Relaxed structures from a DFT study of HCO adsorbed on Si-terminated TaSi2(10-12)

They can include metastable forms and reference structures, such as a clean host or a free molecule. Learned potentials proposed many of the starting structures, and made any amorphous part.

A slab (CHOSi60Ta27), relaxed in rev-vdW-DF2 with the first 45 atoms held:
90
Lattice="14.3049 0 0 -4.6427 10.6756 0 0 0 22.5" pbc="T T F"
Si 10.787 1.638 6
Si 6.519 2.264 6.038
Si -0.298 5.197 6
Si 9.74 5.822 6.038
Si 2.923 8.755 6
Si -1.344 9.381 6.038
Si 13.721 0.529 6.488
Si 2.636 4.087 6.488
Si 5.857 7.646 6.488
Ta 8.317 0.564 6.88
Si 4.068 1.101 6.86
Ta 11.538 4.123 6.88
Si 7.289 4.66 6.86
Ta 0.454 7.681 6.88
Si 10.509 8.218 6.86
Ta 0.257 3.004 7.31
Ta 3.478 6.563 7.31
Ta 6.698 10.121 7.31
Ta 1.67 0.107 7.74
Ta 4.891 3.665 7.74
Ta 8.112 7.224 7.74
Si 9.069 3.049 7.759
Si -2.015 6.607 7.759
Si 1.205 10.166 7.759
Si 12.182 1.921 8.132
Si 1.098 5.48 8.132
Si 4.319 9.038 8.132
Si 6.761 2.045 8.581
Si 2.493 2.671 8.62
Si 9.981 5.604 8.581
Si 5.714 6.229 8.62
Si -1.103 9.162 8.581
Si 8.935 9.788 8.62
Si 9.695 0.936 9.069
Si -1.389 4.494 9.069
Si 1.831 8.053 9.069
Si 0.042 1.508 9.442
Si 3.263 5.067 9.442
Si 6.483 8.625 9.442
Ta 4.291 0.971 9.461
Ta 7.512 4.53 9.461
Ta 10.733 8.088 9.461
Ta 10.536 3.411 9.891
Ta -0.548 6.97 9.891
Ta 2.672 10.528 9.891
Ta 11.942 0.505 10.289
Ta 0.86 4.062 10.318
Si 8.262 7.001 10.311
Ta 4.089 7.628 10.303
Si -2.824 10.553 10.304
Si 5.064 3.452 10.383
Si 8.197 2.308 10.683
Si 11.401 5.884 10.691
Si 0.324 9.438 10.691
Si 2.759 2.453 11.13
Si 12.778 3.058 11.156
Si 1.701 6.628 11.177
Si 9.14 9.578 11.25
Si 4.908 10.198 11.171
Si 5.912 5.996 11.29
Si 5.654 1.328 11.688
Si 8.886 4.897 11.705
Si -2.221 8.461 11.716
Ta 0.303 1.396 12.037
Ta 6.727 8.53 12.018
Ta 3.456 4.92 12.078
Si 10.402 1.913 12.191
Si -0.713 5.513 12.185
Si 2.518 9.048 12.206
Ta 3.306 0.194 12.37
Ta 9.764 7.347 12.376
Ta 6.567 3.779 12.525
Ta 7.914 0.916 12.835
Ta 11.144 4.472 12.83
Ta 0.046 8.031 12.831
Si 12.227 0.293 12.929
Si 4.288 7.382 12.946
Si 1.041 3.844 12.985
Si 7.463 6.275 13.222
Si -3.721 9.747 13.238
Si 3.011 2.473 13.534
Si 12.889 2.756 13.571
Si 8.936 3.3 13.638
Si 1.632 6.203 13.604
Si -2.224 6.871 13.629
Si 4.888 9.736 13.573
Si 0.988 10.44 13.627
O 5.44 3.7 14.117
C 4.091 3.967 14.083
H 3.729 4.393 15.035

A slab (CHOSi60Ta27), relaxed in rev-vdW-DF2 with the first 45 atoms held:
90
Lattice="14.3049 0 0 -4.6427 10.6756 0 0 0 22.5" pbc="T T F"
Si 10.787 1.638 6
Si 6.519 2.264 6.038
Si -0.298 5.197 6
Si 9.74 5.822 6.038
Si 2.923 8.755 6
Si -1.344 9.381 6.038
Si 13.721 0.529 6.488
Si 2.636 4.087 6.488
Si 5.857 7.646 6.488
Ta 8.317 0.564 6.88
Si 4.068 1.101 6.86
Ta 11.538 4.123 6.88
Si 7.289 4.66 6.86
Ta 0.454 7.681 6.88
Si 10.509 8.218 6.86
Ta 0.257 3.004 7.31
Ta 3.478 6.563 7.31
Ta 6.698 10.121 7.31
Ta 1.67 0.107 7.74
Ta 4.891 3.665 7.74
Ta 8.112 7.224 7.74
Si 9.069 3.049 7.759
Si -2.015 6.607 7.759
Si 1.205 10.166 7.759
Si 12.182 1.921 8.132
Si 1.098 5.48 8.132
Si 4.319 9.038 8.132
Si 6.761 2.045 8.581
Si 2.493 2.671 8.62
Si 9.981 5.604 8.581
Si 5.714 6.229 8.62
Si -1.103 9.162 8.581
Si 8.935 9.788 8.62
Si 9.695 0.936 9.069
Si -1.389 4.494 9.069
Si 1.831 8.053 9.069
Si 0.042 1.508 9.442
Si 3.263 5.067 9.442
Si 6.483 8.625 9.442
Ta 4.291 0.971 9.461
Ta 7.512 4.53 9.461
Ta 10.733 8.088 9.461
Ta 10.536 3.411 9.891
Ta -0.548 6.97 9.891
Ta 2.672 10.528 9.891
Ta 11.951 0.517 10.297
Si 5.05 3.444 10.322
Ta 0.85 4.073 10.299
Si 8.293 7.001 10.319
Ta 4.086 7.631 10.336
Si -2.82 10.561 10.305
Si 8.184 2.329 10.697
Si 11.394 5.881 10.7
Si 0.322 9.442 10.698
Si 5.955 6.013 11.125
Si 2.705 2.47 11.242
Si 12.775 3.078 11.167
Si 1.709 6.645 11.176
Si 9.163 9.576 11.249
Si 4.896 10.208 11.177
Si 5.652 1.371 11.699
Si -2.227 8.479 11.72
Si 8.82 4.919 11.779
Ta 0.282 1.405 12.028
Ta 6.734 8.576 11.993
Ta 3.559 4.977 12.088
Si 10.394 1.947 12.19
Si -0.677 5.489 12.196
Si 2.529 9.027 12.249
Ta 3.316 0.23 12.365
Ta 6.468 3.823 12.449
Ta 9.769 7.341 12.42
Ta 7.906 0.93 12.844
Ta 11.116 4.477 12.843
Ta 0.042 8.031 12.838
Si 12.19 0.318 12.931
Si 1.16 3.809 12.945
Si 4.507 7.533 12.996
Si 7.324 6.381 13.171
Si 4.093 2.584 13.273
Si -3.73 9.787 13.256
Si 12.792 2.687 13.573
Si 8.873 3.288 13.629
Si 1.644 6.182 13.575
Si -2.21 6.863 13.615
Si 5.075 9.958 13.604
Si 0.997 10.442 13.619
C 4.715 5.845 13.876
O 6.147 5.371 14.051
H 4.287 5.82 14.887

A slab (CHOSi60Ta27), relaxed in rev-vdW-DF2 with the first 45 atoms held:
90
Lattice="14.3049 0 0 -4.6427 10.6756 0 0 0 22.5" pbc="T T F"
Si 10.787 1.638 6
Si 6.519 2.264 6.038
Si -0.298 5.197 6
Si 9.74 5.822 6.038
Si 2.923 8.755 6
Si -1.344 9.381 6.038
Si 13.721 0.529 6.488
Si 2.636 4.087 6.488
Si 5.857 7.646 6.488
Ta 8.317 0.564 6.88
Si 4.068 1.101 6.86
Ta 11.538 4.123 6.88
Si 7.289 4.66 6.86
Ta 0.454 7.681 6.88
Si 10.509 8.218 6.86
Ta 0.257 3.004 7.31
Ta 3.478 6.563 7.31
Ta 6.698 10.121 7.31
Ta 1.67 0.107 7.74
Ta 4.891 3.665 7.74
Ta 8.112 7.224 7.74
Si 9.069 3.049 7.759
Si -2.015 6.607 7.759
Si 1.205 10.166 7.759
Si 12.182 1.921 8.132
Si 1.098 5.48 8.132
Si 4.319 9.038 8.132
Si 6.761 2.045 8.581
Si 2.493 2.671 8.62
Si 9.981 5.604 8.581
Si 5.714 6.229 8.62
Si -1.103 9.162 8.581
Si 8.935 9.788 8.62
Si 9.695 0.936 9.069
Si -1.389 4.494 9.069
Si 1.831 8.053 9.069
Si 0.042 1.508 9.442
Si 3.263 5.067 9.442
Si 6.483 8.625 9.442
Ta 4.291 0.971 9.461
Ta 7.512 4.53 9.461
Ta 10.733 8.088 9.461
Ta 10.536 3.411 9.891
Ta -0.548 6.97 9.891
Ta 2.672 10.528 9.891
Ta 11.949 0.513 10.303
Si 5.064 3.44 10.315
Ta 0.868 4.069 10.299
Si 8.268 6.998 10.31
Ta 4.086 7.629 10.292
Si -2.82 10.554 10.314
Si 8.176 2.316 10.7
Si 11.401 5.884 10.695
Si 0.315 9.446 10.712
Si 12.776 3.088 11.176
Si 5.93 6.017 11.248
Si 1.688 6.633 11.164
Si 9.142 9.566 11.229
Si 4.922 10.204 11.177
Si 2.711 2.45 11.261
Si 8.875 4.921 11.711
Si -2.215 8.488 11.734
Si 5.603 1.338 11.768
Ta 0.278 1.405 12.02
Ta 3.501 4.971 12.01
Ta 6.733 8.523 12.03
Si 2.575 9.002 12.14
Si 10.408 1.912 12.21
Si -0.693 5.465 12.204
Ta 6.566 3.791 12.39
Ta 9.774 7.339 12.377
Ta 3.28 0.241 12.498
Ta 7.892 0.906 12.841
Ta 11.132 4.478 12.842
Ta 0.074 8.023 12.84
Si 12.234 0.258 12.949
Si 1.109 3.835 12.93
Si 4.367 7.37 12.927
Si 7.365 6.219 13.245
Si 4.264 2.848 13.285
Si -3.811 9.765 13.259
Si 12.744 2.635 13.579
Si 8.879 3.296 13.604
Si 1.739 6.23 13.575
Si -2.199 6.867 13.631
Si 4.897 9.77 13.58
Si 1.036 10.329 13.746
C 3.522 1.542 14.355
O 4.177 0.316 14.544
H 2.7 1.677 15.065

A slab (CHOSi60Ta27), relaxed in rev-vdW-DF2 with the first 45 atoms held:
90
Lattice="14.3049 0 0 -4.6427 10.6756 0 0 0 22.5" pbc="T T F"
Si 10.787 1.638 6
Si 6.519 2.264 6.038
Si -0.298 5.197 6
Si 9.74 5.822 6.038
Si 2.923 8.755 6
Si -1.344 9.381 6.038
Si 13.721 0.529 6.488
Si 2.636 4.087 6.488
Si 5.857 7.646 6.488
Ta 8.317 0.564 6.88
Si 4.068 1.101 6.86
Ta 11.538 4.123 6.88
Si 7.289 4.66 6.86
Ta 0.454 7.681 6.88
Si 10.509 8.218 6.86
Ta 0.257 3.004 7.31
Ta 3.478 6.563 7.31
Ta 6.698 10.121 7.31
Ta 1.67 0.107 7.74
Ta 4.891 3.665 7.74
Ta 8.112 7.224 7.74
Si 9.069 3.049 7.759
Si -2.015 6.607 7.759
Si 1.205 10.166 7.759
Si 12.182 1.921 8.132
Si 1.098 5.48 8.132
Si 4.319 9.038 8.132
Si 6.761 2.045 8.581
Si 2.493 2.671 8.62
Si 9.981 5.604 8.581
Si 5.714 6.229 8.62
Si -1.103 9.162 8.581
Si 8.935 9.788 8.62
Si 9.695 0.936 9.069
Si -1.389 4.494 9.069
Si 1.831 8.053 9.069
Si 0.042 1.508 9.442
Si 3.263 5.067 9.442
Si 6.483 8.625 9.442
Ta 4.291 0.971 9.461
Ta 7.512 4.53 9.461
Ta 10.733 8.088 9.461
Ta 10.536 3.411 9.891
Ta -0.548 6.97 9.891
Ta 2.672 10.528 9.891
Ta 11.951 0.499 10.339
Si 5.043 3.445 10.305
Ta 0.864 4.068 10.301
Si 8.267 7.008 10.322
Ta 4.075 7.632 10.304
Si -2.795 10.562 10.313
Si 8.179 2.327 10.695
Si 11.408 5.884 10.696
Si 0.306 9.442 10.7
Si 9.218 9.577 11.149
Si 2.725 2.458 11.248
Si 12.752 3.079 11.187
Si 5.93 6.03 11.226
Si 1.692 6.635 11.17
Si 4.926 10.206 11.178
Si 5.631 1.367 11.721
Si 8.861 4.931 11.713
Si -2.277 8.486 11.78
Ta 0.3 1.456 11.993
Ta 3.505 4.966 12.032
Ta 6.775 8.536 12.078
Si 10.372 1.913 12.225
Si -0.69 5.504 12.196
Si 2.543 9.046 12.199
Ta 3.318 0.223 12.417
Ta 6.53 3.791 12.368
Ta 9.687 7.367 12.459
Ta 7.897 0.917 12.833
Ta 11.125 4.479 12.848
Ta 0.027 8.035 12.841
Si 1.108 3.868 12.937
Si 12.376 0.435 12.967
Si 4.404 7.356 12.955
Si 4.123 2.664 13.262
Si 7.281 6.159 13.273
Si -3.721 9.96 13.27
Si 12.949 2.844 13.617
Si 8.854 3.321 13.618
Si 1.696 6.243 13.575
Si -2.226 6.849 13.627
Si 4.817 9.727 13.574
Si 1 10.425 13.606
O 7.873 9.553 13.814
C 9.215 8.926 14.066
H 9.247 8.654 15.129

A slab (CHOSi60Ta27), relaxed in rev-vdW-DF2 with the first 45 atoms held:
90
Lattice="14.3049 0 0 -4.6427 10.6756 0 0 0 22.5" pbc="T T F"
Si 10.787 1.638 6
Si 6.519 2.264 6.038
Si -0.298 5.197 6
Si 9.74 5.822 6.038
Si 2.923 8.755 6
Si -1.344 9.381 6.038
Si 13.721 0.529 6.488
Si 2.636 4.087 6.488
Si 5.857 7.646 6.488
Ta 8.317 0.564 6.88
Si 4.068 1.101 6.86
Ta 11.538 4.123 6.88
Si 7.289 4.66 6.86
Ta 0.454 7.681 6.88
Si 10.509 8.218 6.86
Ta 0.257 3.004 7.31
Ta 3.478 6.563 7.31
Ta 6.698 10.121 7.31
Ta 1.67 0.107 7.74
Ta 4.891 3.665 7.74
Ta 8.112 7.224 7.74
Si 9.069 3.049 7.759
Si -2.015 6.607 7.759
Si 1.205 10.166 7.759
Si 12.182 1.921 8.132
Si 1.098 5.48 8.132
Si 4.319 9.038 8.132
Si 6.761 2.045 8.581
Si 2.493 2.671 8.62
Si 9.981 5.604 8.581
Si 5.714 6.229 8.62
Si -1.103 9.162 8.581
Si 8.935 9.788 8.62
Si 9.695 0.936 9.069
Si -1.389 4.494 9.069
Si 1.831 8.053 9.069
Si 0.042 1.508 9.442
Si 3.263 5.067 9.442
Si 6.483 8.625 9.442
Ta 4.291 0.971 9.461
Ta 7.512 4.53 9.461
Ta 10.733 8.088 9.461
Ta 10.536 3.411 9.891
Ta -0.548 6.97 9.891
Ta 2.672 10.528 9.891
Ta 11.944 0.509 10.288
Si 5.042 3.437 10.345
Ta 0.868 4.068 10.322
Si 8.287 7.011 10.315
Ta 4.089 7.627 10.294
Si -2.828 10.565 10.303
Si 8.201 2.3 10.663
Si 11.391 5.882 10.702
Si 0.327 9.429 10.684
Si 2.783 2.47 11.154
Si 12.779 3.076 11.172
Si 5.985 6.048 11.17
Si 1.72 6.594 11.179
Si 4.9 10.202 11.158
Si 9.152 9.584 11.26
Si 5.624 1.353 11.717
Si -2.232 8.457 11.724
Si 8.845 4.927 11.754
Ta 0.319 1.418 12.05
Ta 6.719 8.573 12.003
Ta 3.62 4.959 12.131
Si 10.414 1.927 12.182
Si -0.721 5.51 12.171
Si 2.511 9.057 12.2
Ta 3.3 0.164 12.364
Ta 6.582 3.786 12.385
Ta 9.738 7.345 12.417
Ta 7.901 0.934 12.829
Ta 0.057 8.01 12.818
Si 12.231 0.327 12.921
Ta 11.128 4.477 12.851
Si 4.32 7.498 12.923
Si 1.094 3.885 12.989
Si 7.234 6.359 13.284
Si -3.739 9.739 13.273
Si 2.867 2.364 13.55
Si 12.862 2.745 13.589
Si 8.911 3.25 13.624
Si 1.713 6.236 13.618
Si -2.216 6.871 13.626
Si 4.972 9.861 13.582
Si 0.997 10.418 13.618
O 5.085 4.48 13.729
C 6.276 5.053 14.225
H 6.52 4.68 15.226
